Crystal record: LaGaOSe2 (P4/nmm)

LaGaOSe2 was built from LaInOSe2 (P4/nmm; itself a constructed crystal) by replacing In by Ga.

How was it computed?
Structure relaxed by r2SCAN in the program VASP. Also run on that structure: the hybrid HSE06 (VASP). Relaxed separately: PBEsol (VASP).

Computing times, on virtual CPUs of a shared Intel Xeon server
Method | k-points | One run
r2SCAN (VASP) | 6×6×2 | 3.4 min on 2 CPUs
PBEsol (VASP) | 6×6×2 | 3.3 min on 1 CPU
MGGAC (VASP) | 6×6×2 | 5 min on 1 CPU
PBE0 (VASP) | 3×3×1 | 2.4 min on 2 CPUs
HSE06 (VASP) | 3×3×1 | 2.6 min on 2 CPUs
One run is the wall time to compute the 10-atom cell from scratch, at fixed geometry with those k-points, plus any analysis of its bands, orbitals and charges, which differs between methods.

A machine-learned potential finds that this structure, once disturbed, distorts and gains at least 60 meV per atom.

What does the calculation predict?
Property | Method and value
Band gap (eV) | r2SCAN gives 1.18, HSE06 gives 1.80, PBEsol gives 0.69
Formation energy (eV/atom) | r2SCAN gives −1.997, PBEsol gives −1.812
Volume per atom (Å³) | r2SCAN gives 21.41, PBEsol gives 20.76
Harmonic-mean electron mass (m_e) | r2SCAN gives 1.275, PBEsol gives 1.087

In r2SCAN the gap is indirect; the valence edge is mainly Se p; the conduction edge is mainly Se p and Ga s. PBE0 typically makes a semiconductor's gap 0.5 eV too wide. The hybrid PBE0 in the program VASP disagrees on the band gap, giving 2.52 eV. WC in the program GPAW has no result, as it didn't converge within the allowed steps. mBJ in the program VASP has no result, as it failed a test of convergence.

What is known of its stability?
At 0 K, the machine-learned potential MACE-MPA-0 finds it unstable, with imaginary vibration at the zone centre (down to 134i cm⁻¹).

Where are the atoms?
The crystal is tetragonal (P4/nmm). Its primitive cell in fractional coordinates:
a, b, c = 4.08, 4.08, 12.858 Å; α, β, γ = 90°, 90°, 90°
O 0 0 0
O 0.5 0.5 0
Se 0.5 0 0.4149
Se 0 0.5 0.5851
Se 0.5 0 0.7817
Se 0 0.5 0.2183
Ga 0.5 0 0.6008
Ga 0 0.5 0.3992
La 0.5 0 0.0961
La 0 0.5 0.9039